Relaxed crystal structures

HfTa8Pt8AuGa9 (P31m), relaxed in r2SCAN:
{"group": "P31m", "cell": {"a": 7.399, "c": 10.462}, "sites": [["Hf", "1a", 0, 0, 0.9961], ["Ta", "2b", "1/3", "2/3", -0.0002], ["Ta", "3c", 0.3384, 0, 0.3352], ["Ta", "3c", 0.6667, 0, 0.6674], ["Au", "1a", 0, 0, 0.2552], ["Pt", "2b", "1/3", "2/3", 0.2521], ["Pt", "3c", 0.3344, 0, 0.583], ["Pt", "3c", 0.6592, 0, 0.9148], ["Ga", "1a", 0, 0, 0.5055], ["Ga", "2b", "1/3", "2/3", 0.502], ["Ga", "3c", 0.3307, 0, 0.8322], ["Ga", "3c", 0.6631, 0, 0.1653]]}

HfTa8Pt8AuAl9 (P31m), relaxed in r2SCAN:
{"group": "P31m", "cell": {"a": 7.42, "c": 10.492}, "sites": [["Hf", "1a", 0, 0, 0.9962], ["Ta", "2b", "1/3", "2/3", -0.0002], ["Ta", "3c", 0.3379, 0, 0.3354], ["Ta", "3c", 0.6669, 0, 0.6675], ["Au", "1a", 0, 0, 0.2551], ["Pt", "2b", "1/3", "2/3", 0.2523], ["Pt", "3c", 0.3343, 0, 0.583], ["Pt", "3c", 0.6596, 0, 0.9149], ["Al", "1a", 0, 0, 0.5052], ["Al", "2b", "1/3", "2/3", 0.502], ["Al", "3c", 0.3329, 0, 0.8321], ["Al", "3c", 0.6619, 0, 0.1657]]}

Ta9Ir8AuGa2Ge7 (I-4m2), relaxed in r2SCAN:
{"group": "I-4m2", "cell": {"a": 4.237, "c": 54.093}, "sites": [["Au", "2a", 0, 0, 0], ["Ir", "4e", 0, 0, 0.1119], ["Ir", "4e", 0, 0, 0.2224], ["Ir", "4e", 0, 0, 0.3328], ["Ir", "4e", 0, 0, 0.4434], ["Ta", "4f", 0, 0.5, 0.0297], ["Ta", "4f", 0, 0.5, 0.1396], ["Ta", "4f", 0, 0.5, 0.9157], ["Ta", "4f", 0, 0.5, 0.8052], ["Ta", "2c", 0, 0.5, 0.25], ["Ga", "4f", 0, 0.5, 0.971], ["Ge", "4f", 0, 0.5, 0.0844], ["Ge", "4f", 0, 0.5, 0.8604], ["Ge", "4f", 0, 0.5, 0.1948], ["Ge", "2d", 0, 0.5, 0.75]]}

Ta9Co8CuGa2Ge7 (I-4m2), relaxed in r2SCAN:
{"group": "I-4m2", "cell": {"a": 4.012, "c": 51.192}, "sites": [["Cu", "2a", 0, 0, 0], ["Co", "4e", 0, 0, 0.1119], ["Co", "4e", 0, 0, 0.2224], ["Co", "4e", 0, 0, 0.3329], ["Co", "4e", 0, 0, 0.4433], ["Ta", "4f", 0, 0.5, 0.03], ["Ta", "4f", 0, 0.5, 0.1395], ["Ta", "4f", 0, 0.5, 0.9159], ["Ta", "4f", 0, 0.5, 0.8053], ["Ta", "2c", 0, 0.5, 0.25], ["Ga", "4f", 0, 0.5, 0.9716], ["Ge", "4f", 0, 0.5, 0.0845], ["Ge", "4f", 0, 0.5, 0.8605], ["Ge", "4f", 0, 0.5, 0.1948], ["Ge", "2d", 0, 0.5, 0.75]]}

Ta9Ir8AuIn2Sn7 (I-4m2), relaxed in r2SCAN:
{"group": "I-4m2", "cell": {"a": 4.385, "c": 55.974}, "sites": [["Au", "2a", 0, 0, 0], ["Ir", "4e", 0, 0, 0.1118], ["Ir", "4e", 0, 0, 0.2224], ["Ir", "4e", 0, 0, 0.3329], ["Ir", "4e", 0, 0, 0.4434], ["Ta", "4f", 0, 0.5, 0.0301], ["Ta", "4f", 0, 0.5, 0.1395], ["Ta", "4f", 0, 0.5, 0.9159], ["Ta", "4f", 0, 0.5, 0.8053], ["Ta", "2c", 0, 0.5, 0.25], ["In", "4f", 0, 0.5, 0.9716], ["Sn", "4f", 0, 0.5, 0.0844], ["Sn", "4f", 0, 0.5, 0.8605], ["Sn", "4f", 0, 0.5, 0.1947], ["Sn", "2d", 0, 0.5, 0.75]]}

Ta9Ir8AuGa2Si7 (I-4m2), relaxed in r2SCAN:
{"group": "I-4m2", "cell": {"a": 4.198, "c": 53.676}, "sites": [["Au", "2a", 0, 0, 0], ["Ir", "4e", 0, 0, 0.1127], ["Ir", "4e", 0, 0, 0.2225], ["Ir", "4e", 0, 0, 0.3324], ["Ir", "4e", 0, 0, 0.4421], ["Ta", "4f", 0, 0.5, 0.0304], ["Ta", "4f", 0, 0.5, 0.1402], ["Ta", "4f", 0, 0.5, 0.9146], ["Ta", "4f", 0, 0.5, 0.8049], ["Ta", "2c", 0, 0.5, 0.25], ["Ga", "4f", 0, 0.5, 0.9705], ["Si", "4f", 0, 0.5, 0.0851], ["Si", "4f", 0, 0.5, 0.8598], ["Si", "4f", 0, 0.5, 0.1951], ["Si", "2d", 0, 0.5, 0.75]]}

Ta9Os8AuSn3Sb6 (P31m), relaxed in r2SCAN:
{"group": "P31m", "cell": {"a": 7.608, "c": 10.764}, "sites": [["Ta", "1a", 0, 0, 0.99], ["Ta", "2b", "1/3", "2/3", -0.0031], ["Ta", "3c", 0.3436, 0, 0.3309], ["Ta", "3c", 0.6663, 0, 0.6628], ["Au", "1a", 0, 0, 0.2463], ["Os", "2b", "1/3", "2/3", 0.2506], ["Os", "3c", 0.3344, 0, 0.579], ["Os", "3c", 0.6693, 0, 0.9097], ["Sb", "1a", 0, 0, 0.5008], ["Sb", "2b", "1/3", "2/3", 0.4984], ["Sb", "3c", 0.3359, 0, 0.8294], ["Sn", "3c", 0.6612, 0, 0.1598]]}

Ta9Ir8AuGa2Ge7 (P3m1), relaxed in r2SCAN:
{"group": "P3m1", "cell": {"a": 4.24, "c": 31.194}, "sites": [["Ta", "1a", 0, 0, 0], ["Ta", "1c", "2/3", "1/3", 0.1177], ["Ta", "1b", "1/3", "2/3", 0.2264], ["Ta", "1a", 0, 0, 0.3368], ["Ta", "1c", "2/3", "1/3", 0.4474], ["Ta", "1b", "1/3", "2/3", 0.558], ["Ta", "1a", 0, 0, 0.6685], ["Ta", "1c", "2/3", "1/3", 0.7791], ["Ta", "1b", "1/3", "2/3", 0.8897], ["Au", "1a", 0, 0, 0.0861], ["Ir", "1c", "2/3", "1/3", 0.1977], ["Ir", "1b", "1/3", "2/3", 0.3095], ["Ir", "1a", 0, 0, 0.4201], ["Ir", "1c", "2/3", "1/3", 0.5307], ["Ir", "1b", "1/3", "2/3", 0.6413], ["Ir", "1a", 0, 0, 0.7518], ["Ir", "1c", "2/3", "1/3", 0.8624], ["Ir", "1b", "1/3", "2/3", 0.973], ["Ga", "1a", 0, 0, 0.1729], ["Ge", "1c", "2/3", "1/3", 0.2813], ["Ge", "1b", "1/3", "2/3", 0.3923], ["Ge", "1a", 0, 0, 0.5029], ["Ge", "1c", "2/3", "1/3", 0.6135], ["Ge", "1b", "1/3", "2/3", 0.7241], ["Ge", "1a", 0, 0, 0.8346], ["Ge", "1c", "2/3", "1/3", 0.9454], ["Ga", "1b", "1/3", "2/3", 0.056]]}

Ta9Ir8AuGa2Ge7 (Imm2), relaxed in r2SCAN:
{"group": "Imm2", "cell": {"a": 12.726, "b": 12.727, "c": 5.997}, "sites": [["Au", "2a", 0, 0, -0.0027], ["Ir", "4c", 0.3342, 0, -0.0041], ["Ir", "4d", 0, 0.3332, 0.0011], ["Ir", "8e", 0.3336, 0.3322, 0.0017], ["Ta", "4d", 0, 0.1691, 0.255], ["Ta", "2b", 0, 0.5, 0.2474], ["Ta", "8e", 0.3325, 0.1652, 0.2509], ["Ta", "4c", 0.1712, 0, 0.7434], ["Ga", "4c", 0.1695, 0, 0.2523], ["Ge", "2b", 0, 0.5, 0.7483], ["Ge", "8e", 0.1668, 0.3328, 0.2502], ["Ge", "4d", 0, 0.1705, 0.7462]]}
